Relaxed surfaces of Ag3Al10Si4Na4 (Cmmm)

Miller indices refer to the conventional cell with roughly a = 4.1 Å, b = 48.0 Å, c = 4.1 Å. A slab's termination, or an adsorbate's site, needn't be the most stable one. Unless it was free, the lattice is the bulk crystal's, which may come from another functional.

A (010) slab (3 Ag, 10 Al, 4 Na and 4 Si atoms), relaxed in r2SCAN with the first 13 atoms held:
21
Lattice="4.0202 0 0 0 4.0536 0 0 0 37.3257" pbc="T T F"
Ag 0 0 11.802
Al 2.01 0 13.471
Al 0 2.027 13.463
Si 2.01 2.027 15.032
Na 0 0 16.195
Na 2.01 2.027 18.222
Si 0 0 19.368
Al 2.01 0 20.988
Al 0 2.027 20.987
Ag 2.01 2.027 22.862
Al 0 0 23.152
Al 0 2.027 24.986
Ag 2.01 0 25.275
Na 0 0 7.46
Si 2.01 2.027 8.567
Al 2.01 0 10.134
Al 0 2.027 10.148
Al 0 0 27.148
Al 2.01 2.027 27.142
Si 0 2.027 28.765
Na 2.01 0 29.87
